Relaxed surfaces of Al2Te4O11 (Pc)

Miller indices refer to the conventional cell with roughly a = 6.9 Å, b = 7.5 Å, c = 9.6 Å, beta = 100.0°. A slab's termination, or an adsorbate's site, needn't be the most stable one. Unless it was free, the lattice is the bulk crystal's, which may come from another functional.

A (101) slab (8 Al, 44 O and 16 Te atoms), relaxed in r2SCAN with the first 30 atoms held:
68
Lattice="7.5034 0 0 0 12.7538 0 0 0 26.2874" pbc="T T F"
Te 2.904 6.559 10.971
O 6.723 10.729 11.08
Te 6.62 4.84 11.448
O 4.7 6.577 11.501
O 0.834 4.1 11.811
O 6.984 8.04 11.758
O 2.882 2.785 11.903
O 4.274 11.645 11.965
O 6.536 0.34 12.234
O 5.639 3.377 12.222
Te 4.486 1.85 12.359
O 4.535 8.943 12.682
Te 0.829 0.369 12.768
Al 5.62 7.429 12.895
O 6.616 5.802 13.029
O 2.81 5.192 13.204
Al 1.843 3.532 13.361
Te 4.599 10.608 13.523
O 0.78 2.024 13.632
Te 0.883 8.889 14
O 2.804 10.627 14.053
O 0.52 12.089 14.31
O 6.669 8.149 14.363
O 3.229 2.941 14.517
O 4.621 6.834 14.455
O 0.967 4.389 14.786
O 1.865 7.427 14.774
Te 3.018 5.9 14.911
O 2.969 0.239 15.234
Te 6.674 4.419 15.32
O 1.326 7.113 7.413
Te 0.048 5.773 7.877
O 2.779 9.912 8.089
Al 1.958 8.364 8.452
Te 1.04 0.588 8.71
O 6.496 6.751 8.983
O 0.828 4.693 9.214
O 4.744 11.493 9.321
O 3.198 7.597 9.439
O 6.927 0.287 9.46
O 1.57 2.114 9.597
O 0.777 9.048 9.559
Te 3.204 10.617 9.812
O 2.029 12.155 9.824
O 3.197 4.871 10.221
Te 6.542 9.05 10.246
Al 1.928 3.653 10.376
O 4.693 1.155 10.666
Al 5.717 12.294 10.729
Al 1.887 11.45 15.53
O 0.907 9.835 15.581
Al 5.686 7.381 15.878
Te 2.804 1.899 16.026
O 6.9 6.091 16.114
O 5.335 9.078 16.338
O 4.571 1.923 16.615
O 7.026 3.364 16.821
O 3.272 10.9 16.758
Te 6.579 12.539 16.893
O 0.88 12.177 16.995
O 4.557 6.625 17.132
Al 5.722 2.634 17.746
Te 4.413 9.885 17.737
O 5.819 11.168 18.084
O 6.496 1.097 18.235
O 4.879 3.919 18.548
Te 4.934 5.821 18.871
O 3.329 6.064 19.603

A (010) slab (8 Al, 44 O and 16 Te atoms), relaxed in r2SCAN with the first 36 atoms held:
68
Lattice="6.9078 0 0 1.686 9.4237 0 0 0 31.1625" pbc="T T F"
O 5.414 6.104 11.31
O 4.571 1.393 12.349
O 3.944 9.286 12.61
Te 2.735 1.668 12.659
O 7.018 2.19 12.717
Te 6.499 3.966 12.713
O 8.108 8.98 12.664
O 3.204 6.761 12.797
Al 5.823 1.078 13.712
O 1.148 4.525 13.694
Al 2.728 8.355 13.672
O 5.367 2.646 14.633
O 1.494 7.234 14.64
O 0.468 0.466 14.711
Te 5.831 7.729 14.734
O 4.646 0.103 14.798
Te 2.278 5.561 14.847
O 3.98 8.013 15.059
O 3.137 3.301 16.104
Te 1.435 0.849 16.315
Te 4.988 3.017 16.429
O 5.488 4.814 16.364
O 0.651 2.522 16.523
O 1.311 5.178 16.451
O 6.21 7.358 16.529
Al 6.666 5.789 17.45
Al 1.885 3.643 17.49
O 1.991 9.237 17.468
O 2.361 2.049 18.365
O 7.861 6.901 18.446
Te 7.342 8.677 18.45
O 7.265 4.268 18.499
Te 3.578 6.38 18.503
O 3.101 4.574 18.553
O 5.414 6.104 18.813
O 4.571 1.393 19.853
O 3.834 4.907 6.434
Te 4.712 4.024 7.697
O 3.094 3.174 8.646
O 1.053 5.412 8.913
O 5.117 5.431 8.919
O 0.685 2.554 9.04
Te 2.014 1.307 9.082
Al 1.78 4.079 9.685
Al 6.612 5.827 9.925
O 2.564 9.312 9.979
O 7.369 7.512 10.359
O 2.49 2.022 10.811
Te 7.71 9.252 10.776
O 7.232 4.336 11.024
O 2.997 4.646 10.964
Te 3.603 6.404 10.956
O 8.075 9.048 20.138
Te 2.76 1.692 20.207
O 3.84 9.358 20.198
Te 6.867 4.54 20.387
O 3.333 6.734 20.352
O 6.526 2.8 20.803
Al 5.77 1.115 21.238
O 1.721 4.6 21.184
Al 2.623 8.791 21.477
Te 2.857 6.019 22.081
O 1.528 7.266 22.123
O 0.21 0.7 22.249
O 4.274 0.719 22.244
O 3.937 7.886 22.517
Te 5.555 8.736 23.466
O 2.991 0.196 24.728

A (111) slab (12 Al, 66 O and 24 Te atoms), relaxed in r2SCAN with the first 54 atoms held:
102
Lattice="10.199 0 0 -4.3784 11.3481 0 0 0 29.5022" pbc="T T F"
O 9.872 0.55 11.35
Al 4.104 1.693 11.39
O 7.484 4.698 11.378
Al 1.904 7.373 11.382
Te -1.718 7.512 11.585
O 5.7 2.576 11.824
O 2.926 3.107 12.014
O 1.827 5.584 12.052
O 0.117 7.621 12.11
Te 5.992 4.298 12.483
Te 0.741 0.035 12.802
O 3.786 1.187 13.241
O 2.269 7.995 13.186
O 0.617 10.07 13.226
O 1.028 1.748 13.489
Al 2.633 2.619 13.863
O 7.056 3.773 13.932
Te 4.052 7.912 13.852
Al 0.493 8.268 13.9
O 5.091 10.976 13.903
Te 0.092 4.919 13.979
O -1.375 8.562 14.076
O 4.181 3.691 14.277
O 1.667 4.078 14.549
Te -0.067 11.216 14.521
O 0.451 6.595 14.722
O 7.423 6.243 14.815
Te 7.702 1.489 14.968
O 3.72 6.439 15.043
O 6.232 8.747 14.976
O 5.925 0.756 15.056
O 3.704 9.172 15.161
O -0.924 4.278 15.428
Te -2.389 7.917 15.547
O 2.805 1.867 15.598
Al 7.424 4.541 15.602
O 0.815 9.066 15.571
Al 5.245 10.21 15.61
Te 3.803 4.68 15.805
O -3.357 11.092 16.045
O 8.446 0.275 16.234
O 7.347 2.752 16.273
O 5.637 4.789 16.33
Te 1.313 1.466 16.704
Te 1.883 8.552 17.023
O 7.79 5.163 17.406
O 6.137 7.238 17.447
O 4.928 9.704 17.462
O 2.17 10.265 17.709
Te -0.626 5.08 18.072
Al 6.013 5.437 18.12
O 0.412 8.144 18.123
Al 3.775 11.136 18.083
O 2.377 0.942 18.152
O 3.436 4.481 7.704
Te 4.829 3.484 8.236
O -0.565 1.477 8.917
O 8.45 4.102 8.948
O 5.814 4.905 9.05
O -3.443 10.615 9.039
Te 4.806 7.709 9.573
Te -1.676 10.71 9.599
Al 7.403 5.403 9.73
O 3.3 11.246 9.652
O 3.967 2.712 9.769
Al 5.152 11.137 9.761
O -1.356 6.582 10.006
Te 8.952 2.724 10.103
O 6.382 7.009 10.305
O 4.917 9.358 10.433
O 1.787 8.93 10.465
O 5.049 0.219 10.643
Te 2.179 4.254 10.712
O 0.422 3.511 10.786
O 3.558 6.918 10.751
O 2.538 0.71 10.86
O -1.798 9.321 10.944
Te 2.247 10.657 11.098
Te 5.654 2.172 18.429
O 9.735 0.792 18.547
O 4.324 5.899 18.696
Te 5.671 8.554 18.768
O -2.795 9.332 18.795
O 7.221 1.248 18.884
O -0.946 3.531 19.147
O 2.956 3.467 19.107
O 6.074 3.905 19.077
O 1.499 5.788 19.288
O -0.96 6.284 19.448
Te -1.078 10.074 19.403
Al 2.742 1.675 19.749
Al 0.506 7.415 19.746
O 3.979 10.196 19.745
O 4.59 1.573 19.859
Te 3.124 5.124 19.942
Te -0.65 1.864 20.052
O 2.118 7.969 20.366
O 1.133 2.16 20.467
O -0.541 8.709 20.557
O -1.724 11.335 20.593
Te 3.038 9.402 21.229
O 4.422 8.432 21.832

A (10-1) slab (8 Al, 44 O and 16 Te atoms), relaxed in r2SCAN with the first 24 atoms held:
68
Lattice="7.5034 0 0 0 10.7738 0 0 0 26.2274" pbc="T T F"
Te 4.599 10.552 11.046
O 2.804 0.287 11.198
O 0.967 6.413 11.3
O 5.639 3.659 11.44
Te 6.674 6.928 11.443
Al 1.843 4.788 11.657
O 2.882 3.168 11.899
O 0.887 1.486 12.421
O 4.535 9.223 12.355
O 3.229 5.694 12.586
Te 0.883 10.455 12.827
Te 4.486 3.301 12.93
O 6.984 8.058 12.915
O 4.693 1.458 13.055
O 0.78 4.563 13.172
O 6.669 10.562 13.645
Al 5.62 8.941 13.858
Te 2.904 6.839 14.067
O 4.7 7.348 14.219
O 6.536 2.7 14.321
Te 0.829 3.215 14.464
O 1.865 10.72 14.461
Al 5.661 1.076 14.678
O 4.621 10.229 14.92
O 5.85 7.38 7.626
O 0 2.266 7.843
O 4.312 4.519 7.88
Te 0.603 0.51 8.122
O 2.49 7.036 8.1
O 6.548 10.261 8.133
Al 5.372 5.898 8.335
Te 2.57 4.102 8.417
Al 5.913 8.694 8.736
O 6.705 4.892 9.012
O 2.884 2.449 9.264
O 4.362 9.337 9.552
Te 6.567 3.159 9.704
O 4.689 6.629 9.825
Te 2.907 7.264 9.836
O 0.644 0.781 9.968
O 2.663 5.132 10.038
O 6.906 8.327 10.191
O 0.759 3.408 10.55
Al 1.898 1.888 10.833
O 2.81 5.441 15.304
O 6.542 8.589 15.52
O 4.333 1.994 15.639
O 0.453 4.364 15.909
Te 3.041 10.459 15.94
O 6.817 0.902 16.172
O 2.891 8.61 16.182
Te 6.299 6.949 16.296
Al 1.712 5.278 16.829
O 0.666 6.904 16.94
Te 4.868 3.207 16.971
O 2.948 3.603 17.366
O 1.041 9.793 17.496
O 3.013 6.389 17.584
Al 1.821 8.154 17.567
Te 7.26 0.382 17.902
O 5.518 7.454 17.953
O 1.018 1.706 18.248
O 5.11 2.112 18.389
O 0.939 4.68 18.471
Te 2.135 3.473 19.157
Te 3.867 6.778 19.213
O 2.55 8.167 19.219
O 3.328 4.907 19.824
